Relaxed surfaces of InFSb2Sr2 (P42/mcm)

Miller indices refer to the conventional cell with roughly a = 7.1 Å, c = 6.9 Å. A slab's termination, or an adsorbate's site, needn't be the most stable one. Unless it was free, the lattice is the bulk crystal's, which may come from another functional.

A (110) slab (6 F, 6 In, 12 Sb and 12 Sr atoms), relaxed in r2SCAN+rVV10:
36
Lattice="6.8083 0 0 0 10.2113 0 0 0 30.1014" pbc="T T F"
Sb 0 0 7.647
Sr 3.404 5.106 8.286
F 1.275 5.106 9.13
F 5.533 5.106 9.13
In 1.747 0 9.804
In 5.062 0 9.804
Sr 0 3.099 9.901
Sr 0 7.113 9.901
Sb 3.404 2.368 10.233
Sb 3.404 7.843 10.233
Sb 0 0 12.113
Sr 3.404 5.106 12.208
Sb 0 5.106 12.701
Sr 3.404 0 13.088
F 1.742 0 15.051
F 5.067 0 15.051
Sr 0 1.824 15.051
Sb 3.404 2.914 15.051
In 1.613 5.106 15.051
In 5.196 5.106 15.051
Sb 3.404 7.297 15.051
Sr 0 8.387 15.051
Sr 3.404 0 17.013
Sb 0 5.106 17.4
Sr 3.404 5.106 17.893
Sb 0 0 17.988
Sb 3.404 2.368 19.868
Sb 3.404 7.843 19.868
Sr 0 3.099 20.2
Sr 0 7.113 20.2
In 1.747 0 20.297
In 5.062 0 20.297
F 1.275 5.106 20.972
F 5.533 5.106 20.972
Sr 3.404 5.106 21.816
Sb 0 0 22.454

A (100) slab (8 F, 8 In, 16 Sb and 16 Sr atoms), relaxed in r2SCAN+rVV10 with the first 20 atoms held:
48
Lattice="7.2205 0 0 0 13.6165 0 0 0 29.841" pbc="T T F"
Sb 5.633 0 12.898
Sb 1.587 3.404 12.898
Sb 5.633 6.808 12.898
Sb 1.587 10.212 12.898
Sr 2.261 0 13.571
Sr 4.96 3.404 13.571
Sr 2.261 6.808 13.571
Sr 4.96 10.212 13.571
F 3.61 1.702 14.92
F 3.61 5.106 14.92
F 3.61 8.51 14.92
F 3.61 11.914 14.92
Sr 4.96 0 16.27
Sr 2.261 3.404 16.27
Sr 4.96 6.808 16.27
Sr 2.261 10.212 16.27
Sb 1.587 0 16.943
Sb 5.633 3.404 16.943
Sb 1.587 6.808 16.943
Sb 5.633 10.212 16.943
F 3.642 8.396 7.918
F 3.642 12.029 7.918
Sr 2.501 10.212 8.76
Sr 4.874 6.994 9.246
Sr 4.874 13.431 9.246
Sb 1.452 0.174 9.535
Sb 5.56 3.404 9.471
Sb 1.452 6.634 9.535
Sb 5.951 10.212 9.533
Sr 2.288 3.404 9.599
In 7.101 1.738 11.265
In 7.101 5.07 11.265
In 0.119 8.484 11.253
In 0.119 11.941 11.253
In 7.102 1.676 18.588
In 7.102 5.133 18.588
In 0.12 8.547 18.576
In 0.12 11.878 18.576
Sr 4.933 10.212 20.242
Sb 1.269 3.404 20.308
Sb 5.769 6.982 20.306
Sb 5.769 13.443 20.306
Sb 1.66 10.212 20.37
Sr 2.347 0.186 20.595
Sr 2.347 6.623 20.595
Sr 4.719 3.404 21.081
F 3.578 1.588 21.923
F 3.578 5.22 21.923

A (101) slab (6 F, 6 In, 12 Sb and 12 Sr atoms), relaxed in r2SCAN+rVV10:
36
Lattice="7.2205 0 0 0 9.9241 0 0 0 28.4092" pbc="T T F"
Sb 1.017 8.656 7.648
Sb 1.321 3.544 7.691
In 0.305 5.987 7.918
F 3.799 1.097 8.213
Sr 4.542 8.772 8.151
Sr 5.118 3.095 8.529
Sr 2.077 1.347 10.031
Sb 5.454 6.087 10.046
In 0.02 8.302 10.302
F 3.614 3.311 10.509
Sr 2.195 5.314 10.832
Sb 5.479 0.577 10.866
Sr 4.968 3.457 12.641
Sb 1.516 8.071 12.702
In 0.043 0.517 13.006
F 3.674 5.53 13.016
Sb 1.528 2.913 13.063
Sr 4.904 7.733 13.199
Sr 2.316 5.697 15.21
Sb 5.692 0.592 15.346
In 7.178 2.988 15.403
F 3.546 7.899 15.393
Sb 5.704 5.358 15.707
Sr 2.252 0.048 15.769
Sb 1.742 2.929 17.543
Sr 5.026 8.116 17.578
F 3.607 0.194 17.901
In 7.2 5.127 18.107
Sr 5.143 2.159 18.379
Sb 1.767 7.343 18.363
Sr 2.103 0.41 19.88
F 3.421 2.408 20.196
Sr 2.678 4.657 20.259
In 6.915 7.442 20.491
Sb 5.9 9.886 20.719
Sb 6.203 4.774 20.761

A (211) slab (8 F, 8 In, 16 Sb and 16 Sr atoms), relaxed in r2SCAN+rVV10 with the first 24 atoms held:
48
Lattice="9.9241 0 0 0.5827 12.259 0 0 0 25.6115" pbc="T T F"
In 4.086 5.004 10.618
F 4.377 11.133 10.618
Sb 4.073 7.82 10.706
Sr 3.608 1.418 10.802
Sb 9.352 8.061 10.881
Sr 9.234 1.923 11.17
Sr 6.526 10.086 11.524
Sb 6.408 3.948 11.813
Sr 2.228 10.591 11.892
Sb 1.763 4.19 11.988
F 1.459 0.876 12.076
In 1.75 7.005 12.076
F 9.048 2.877 13.535
In 9.339 9.007 13.535
Sb 9.326 11.823 13.623
Sr 8.862 5.421 13.719
Sb 4.681 12.064 13.799
Sr 4.563 5.926 14.088
Sr 1.273 1.83 14.441
Sb 1.738 7.951 14.73
Sr 6.898 2.335 14.81
Sb 7.016 8.193 14.906
F 6.712 4.879 14.994
In 7.004 11.009 14.994
In 9.091 0.858 7.837
F 9.271 7.172 7.816
Sb 8.863 3.563 7.909
Sb 4.147 4.273 7.919
F 6.684 8.683 8.113
Sr 9.025 9.56 8.062
Sr 4.691 10.141 8.361
Sb 1.804 11.512 8.526
Sr 1.153 5.784 8.797
Sr 7.01 6.372 8.859
Sb 6.622 0.003 9.009
In 6.341 2.889 8.999
In 4.166 0.864 16.612
Sb 3.885 3.75 16.603
Sr 4.079 9.641 16.752
Sr 9.936 10.228 16.814
Sb 9.285 4.5 17.085
Sr 6.399 5.871 17.25
Sr 2.064 6.453 17.55
F 4.405 7.33 17.499
Sb 1.644 0.19 17.703
Sb 6.943 11.739 17.692
In 1.416 2.895 17.774
F 1.818 8.841 17.796

A (201) slab (8 F, 8 In, 16 Sb and 16 Sr atoms), relaxed in r2SCAN+rVV10:
48
Lattice="7.2205 0 0 0 15.4125 0 0 0 27.7736" pbc="T T F"
Sb 5.085 12.44 7.907
Sr 4.8 4.848 8.091
F 3.754 2.737 8.31
In 6.708 10.287 8.39
Sb 1.096 0.528 8.765
Sr 4.524 0.448 8.934
Sb 5.982 7.679 8.943
F 2.727 5.52 8.989
In 7.187 13.435 9.504
Sr 2.148 7.881 9.694
Sr 2.127 3.517 10.232
Sb 1.302 11.129 10.502
Sb 5.461 3.447 10.938
In 7.138 1.065 11.244
Sr 4.838 11.007 11.167
F 3.61 8.843 11.631
Sb 5.548 14.293 11.945
Sr 5.096 6.897 12.129
Sb 1.691 6.249 12.564
Sr 2.105 13.832 12.736
In 7.142 4.1 13.042
F 3.58 11.857 13.116
Sb 1.533 1.801 13.472
Sr 2.248 9.771 13.597
Sr 4.972 1.509 14.177
Sb 5.687 9.479 14.301
In 0.078 7.18 14.731
F 3.64 14.835 14.657
Sr 5.115 12.86 15.038
Sb 5.53 5.03 15.21
Sr 2.124 4.383 15.645
Sb 1.673 12.399 15.828
F 3.611 2.437 16.142
In 0.083 10.214 16.53
Sr 2.382 0.273 16.606
Sb 1.76 7.832 16.835
Sb 5.918 0.15 17.271
Sr 5.094 7.762 17.542
Sr 5.073 3.398 18.08
In 0.034 13.257 18.269
Sb 1.239 3.6 18.831
F 4.494 5.759 18.784
Sr 2.697 10.831 18.84
Sb 6.124 10.752 19.009
In 0.512 0.992 19.384
F 3.466 8.542 19.464
Sr 2.421 6.432 19.682
Sb 2.135 14.252 19.866
